Relaxed structures: Fm-3m CaF2(110) on I-42d CuAlS2(110)

2 cells of CaF2(110) on 1 of CuAlS2(110), with [1-12] along [1-11]; the film is strained by −2.8% and −3.8% in the plane and +2.9% along its normal. The learned potential PET-MAD placed the film on the substrate, for up to three pairs of terminations. DFT then relaxed up to 6 Å on each side of the interface, with the rest of the substrate held and the rest of the film rigid, and the same atoms of each slab alone.

The interface (10 Al, 20 Ca, 10 Cu, 40 F and 20 S atoms), relaxed in r2SCAN+rVV10:
100
Lattice="6.4192 0 0 -2.0808 6.0726 0 0 0 51.2" pbc="T T F"
S -0.998 5.329 6.895
S 3.221 2.352 7.268
Cu 2.865 0.174 7.806
Al 5.089 3.421 7.817
Cu -1.885 5.835 8.916
S 0.036 2.184 9.076
Al 2.129 3.019 9.098
S 2.254 5.283 9.168
Cu 5.379 3.022 10.923
Al 3.233 0.011 10.964
S 3.211 2.269 10.963
S -0.983 5.323 10.992
Al 0 0 12.836
Cu 2.169 3.036 12.836
S 2.205 5.333 12.811
S 0.008 2.257 12.86
Cu 3.21 0 14.701
S 3.246 2.297 14.726
Al -1.04 3.036 14.701
S -1.033 5.293 14.677
S 0.036 2.297 16.543
Cu 0 0 16.567
Al 2.169 3.036 16.567
S 2.177 5.293 16.592
Al 3.21 0 18.433
S 3.217 2.257 18.408
Cu -1.04 3.036 18.433
S -1.004 5.333 18.457
Al 0.007 0 20.298
S -0.005 2.259 20.325
Cu 2.164 3.027 20.306
S 2.215 5.325 20.274
S -0.954 5.288 22.112
S 3.202 2.287 22.221
Al 5.335 3.025 22.158
Cu 1.258 6.051 22.23
Cu 6.093 0.098 23.53
S -0.047 2.288 24.033
Al 2.075 3.102 24.017
S 2.123 5.286 24.195
F 2.849 2.387 25.419
Ca 2.843 0.107 26.476
Ca 5.062 3.291 26.467
F -1.395 5.54 26.474
F 0.779 3.916 26.643
F 4.745 1.159 26.788
F 1.82 1.066 28.342
F 3.853 3.924 28.323
Ca 6.011 0.236 28.373
F 1.753 5.536 28.544
F -0.401 2.539 28.561
Ca 1.698 3.301 28.578
Ca 2.784 0.258 30.423
F 4.944 0.987 30.448
Ca 4.935 3.272 30.427
F -1.469 5.57 30.351
F 2.775 2.542 30.463
F 0.673 4.044 30.495
Ca 5.979 0.25 32.402
F 1.726 0.996 32.401
F -0.436 2.541 32.401
Ca 1.729 3.286 32.402
F 3.896 4.032 32.401
F 1.733 5.577 32.401
Ca 2.77 0.25 34.377
F 4.936 0.996 34.376
F 2.774 2.541 34.376
Ca 4.939 3.286 34.377
F 0.686 4.032 34.376
F -1.476 5.577 34.376
Ca 5.979 0.25 36.351
F 1.726 0.996 36.35
F -0.436 2.541 36.35
Ca 1.729 3.286 36.351
F 3.896 4.032 36.35
F 1.733 5.577 36.35
Ca 2.77 0.25 38.325
F 4.936 0.996 38.324
F 2.774 2.541 38.325
Ca 4.939 3.286 38.325
F 0.686 4.032 38.324
F -1.476 5.577 38.325
Ca 5.981 0.249 40.28
F 1.732 0.993 40.307
F -0.435 2.542 40.307
Ca 1.731 3.285 40.28
F 3.901 4.029 40.307
F 1.734 5.578 40.307
Ca 2.773 0.249 42.344
F 4.936 0.998 42.254
F 2.781 2.538 42.251
Ca 4.942 3.285 42.344
F 0.686 4.034 42.254
F -1.469 5.574 42.251
Ca 5.986 0.249 44.094
Ca 1.736 3.285 44.094
F 1.697 1.021 44.273
F -0.389 2.512 44.273
F 3.866 4.058 44.273
F 1.78 5.548 44.273

The strained slab of Fm-3m CaF2(110) alone (20 Ca and 40 F atoms), relaxed in r2SCAN+rVV10:
60
Lattice="6.4192 0 0 -2.0808 6.0726 0 0 0 32" pbc="T T F"
F 4.934 1.007 7.113
F 2.845 2.499 7.114
F 0.683 4.043 7.114
F -1.405 5.535 7.114
Ca 2.804 0.235 7.275
Ca 4.973 3.271 7.275
Ca 6.012 0.235 9.034
Ca 1.762 3.272 9.034
F 1.755 0.984 9.121
F -0.4 2.523 9.122
F 3.924 4.02 9.121
F 1.77 5.56 9.122
Ca 2.801 0.236 11.091
F 4.968 0.981 11.063
F 2.803 2.528 11.063
Ca 4.97 3.273 11.091
F 0.718 4.018 11.062
F -1.447 5.564 11.062
Ca 6.008 0.237 13.039
F 1.755 0.983 13.038
F -0.407 2.528 13.039
Ca 1.758 3.273 13.039
F 3.924 4.019 13.038
F 1.762 5.564 13.039
Ca 2.799 0.237 15.014
F 4.965 0.983 15.013
F 2.803 2.528 15.013
Ca 4.968 3.273 15.014
F 0.715 4.019 15.013
F -1.447 5.564 15.013
Ca 6.008 0.237 16.988
F 1.755 0.983 16.987
F -0.407 2.528 16.987
Ca 1.758 3.273 16.988
F 3.924 4.019 16.987
F 1.762 5.564 16.987
Ca 2.799 0.237 18.962
F 4.965 0.983 18.962
F 2.803 2.528 18.962
Ca 4.968 3.273 18.962
F 0.715 4.019 18.962
F -1.447 5.564 18.962
Ca 6.01 0.236 20.918
F 1.761 0.98 20.944
F -0.406 2.529 20.944
Ca 1.76 3.272 20.918
F 3.93 4.016 20.944
F 1.763 5.565 20.944
F 4.965 0.985 22.891
F 2.81 2.525 22.888
F 0.715 4.021 22.891
F -1.44 5.561 22.888
Ca 2.802 0.236 22.981
Ca 4.971 3.272 22.981
Ca 6.015 0.236 24.732
Ca 1.765 3.272 24.732
F 1.725 1.008 24.91
F -0.36 2.498 24.91
F 3.894 4.045 24.91
F 1.809 5.535 24.91
